Relaxed structures from a DFT study of the rock-salt TiC(001) / hcp Ru(0001) junction

They can include metastable forms and reference structures, such as a clean host or a free molecule. Learned potentials proposed many of the starting structures, and made any amorphous part.

One of the parted halves (50 C and 50 Ti atoms), relaxed in r2SCAN with the first 40 atoms held:
100
Lattice="9.7135 0 0 -0.1875 9.7099 0 0 0 33" pbc="T T F"
C 0 0 6.5
Ti 4.857 0 6.5
Ti 1.924 0.971 6.5
C 6.781 0.971 6.5
C 3.848 1.942 6.5
Ti 8.705 1.942 6.5
C 0.915 2.913 6.5
Ti 5.772 2.913 6.5
Ti 2.839 3.884 6.5
C 7.696 3.884 6.5
Ti -0.094 4.855 6.5
C 4.763 4.855 6.5
C 1.83 5.826 6.5
Ti 6.687 5.826 6.5
Ti 3.754 6.797 6.5
C 8.611 6.797 6.5
Ti 0.821 7.768 6.5
C 5.678 7.768 6.5
C 2.745 8.739 6.5
Ti 7.602 8.739 6.5
Ti 0 0 8.66
C 4.857 0 8.66
C 1.924 0.971 8.66
Ti 6.781 0.971 8.66
Ti 3.848 1.942 8.66
C 8.705 1.942 8.66
Ti 0.915 2.913 8.66
C 5.772 2.913 8.66
C 2.839 3.884 8.66
Ti 7.696 3.884 8.66
C -0.094 4.855 8.66
Ti 4.763 4.855 8.66
Ti 1.83 5.826 8.66
C 6.687 5.826 8.66
C 3.754 6.797 8.66
Ti 8.611 6.797 8.66
C 0.821 7.768 8.66
Ti 5.678 7.768 8.66
Ti 2.745 8.739 8.66
C 7.602 8.739 8.66
C 0 0 10.818
Ti 4.857 0 10.814
Ti 1.924 0.971 10.814
C 6.781 0.971 10.818
C 3.848 1.942 10.818
Ti 8.705 1.942 10.814
C 0.915 2.913 10.819
Ti 5.772 2.913 10.814
Ti 2.839 3.884 10.814
C 7.696 3.884 10.819
Ti -0.094 4.855 10.814
C 4.763 4.855 10.819
C 1.83 5.826 10.819
Ti 6.687 5.826 10.814
Ti 3.754 6.797 10.814
C 8.611 6.797 10.819
Ti 0.821 7.768 10.814
C 5.678 7.768 10.819
C 2.745 8.739 10.818
Ti 7.602 8.739 10.814
Ti 0 0 12.959
C 4.857 0 12.987
C 1.924 0.971 12.987
Ti 6.781 0.971 12.959
Ti 3.848 1.942 12.959
C 8.705 1.942 12.987
Ti 0.915 2.913 12.959
C 5.772 2.913 12.987
C 2.839 3.884 12.987
Ti 7.696 3.884 12.959
C -0.094 4.855 12.987
Ti 4.763 4.855 12.959
Ti 1.83 5.826 12.959
C 6.687 5.826 12.988
C 3.754 6.797 12.988
Ti 8.611 6.797 12.959
C 0.821 7.768 12.987
Ti 5.678 7.768 12.959
Ti 2.745 8.739 12.959
C 7.602 8.739 12.987
Ti 4.857 0 15.059
Ti 1.924 0.971 15.059
Ti 8.705 1.942 15.059
Ti 5.772 2.913 15.059
Ti 2.839 3.884 15.059
Ti -0.094 4.855 15.059
Ti 6.687 5.826 15.059
Ti 3.754 6.797 15.059
Ti 0.821 7.768 15.059
Ti 7.602 8.739 15.059
C 0 0 15.159
C 6.781 0.971 15.159
C 3.848 1.942 15.159
C 0.915 2.913 15.159
C 7.696 3.884 15.159
C 4.763 4.855 15.159
C 1.83 5.826 15.159
C 8.611 6.797 15.159
C 5.678 7.768 15.159
C 2.745 8.739 15.159

One of the parted halves (75 Ru atoms), relaxed in r2SCAN with the first 30 atoms held:
75
Lattice="9.7135 0 0 -0.1875 9.7099 0 0 0 33" pbc="T T F"
Ru 3.404 0.439 23.715
Ru 0.801 1.086 23.715
Ru 7.912 1.733 23.715
Ru 5.309 2.381 23.715
Ru 2.706 3.028 23.715
Ru 0.104 3.675 23.715
Ru 7.214 4.322 23.715
Ru 4.611 4.97 23.715
Ru 2.009 5.617 23.715
Ru 9.119 6.264 23.715
Ru 6.517 6.912 23.715
Ru 3.914 7.559 23.715
Ru 1.311 8.206 23.715
Ru 8.422 8.854 23.715
Ru 5.819 9.501 23.715
Ru 7.504 0.228 25.85
Ru 4.901 0.875 25.85
Ru 2.299 1.522 25.85
Ru 9.409 2.17 25.85
Ru 6.807 2.817 25.85
Ru 4.204 3.464 25.85
Ru 1.601 4.112 25.85
Ru 8.712 4.759 25.85
Ru 6.109 5.406 25.85
Ru 3.506 6.054 25.85
Ru 0.903 6.701 25.85
Ru 8.014 7.348 25.85
Ru 5.411 7.996 25.85
Ru 2.809 8.643 25.85
Ru 0.206 9.29 25.85
Ru 7.5 0.234 17.373
Ru 4.898 0.882 17.373
Ru 2.294 1.529 17.372
Ru 9.406 2.178 17.372
Ru 6.804 2.823 17.372
Ru 4.201 3.471 17.372
Ru 1.599 4.118 17.373
Ru 8.708 4.766 17.372
Ru 6.106 5.413 17.373
Ru 3.502 6.061 17.372
Ru 0.9 6.708 17.372
Ru 8.011 7.356 17.372
Ru 5.409 8.002 17.372
Ru 2.806 8.649 17.372
Ru 0.203 9.297 17.373
Ru 3.402 0.44 19.432
Ru 0.799 1.087 19.432
Ru 7.911 1.734 19.432
Ru 5.307 2.381 19.432
Ru 2.705 3.029 19.431
Ru 0.102 3.676 19.431
Ru 7.213 4.324 19.431
Ru 4.61 4.971 19.431
Ru 2.007 5.619 19.431
Ru 9.118 6.266 19.432
Ru 6.515 6.913 19.432
Ru 3.913 7.56 19.432
Ru 1.31 8.208 19.431
Ru 8.421 8.855 19.431
Ru 5.817 9.502 19.431
Ru 7.505 0.232 21.581
Ru 4.902 0.88 21.581
Ru 2.299 1.527 21.581
Ru 9.41 2.174 21.581
Ru 6.807 2.822 21.581
Ru 4.204 3.469 21.581
Ru 1.602 4.116 21.581
Ru 8.713 4.764 21.581
Ru 6.11 5.411 21.581
Ru 3.507 6.058 21.581
Ru 0.904 6.706 21.581
Ru 8.015 7.353 21.581
Ru 5.412 8.001 21.581
Ru 2.809 8.647 21.581
Ru 0.207 9.295 21.581
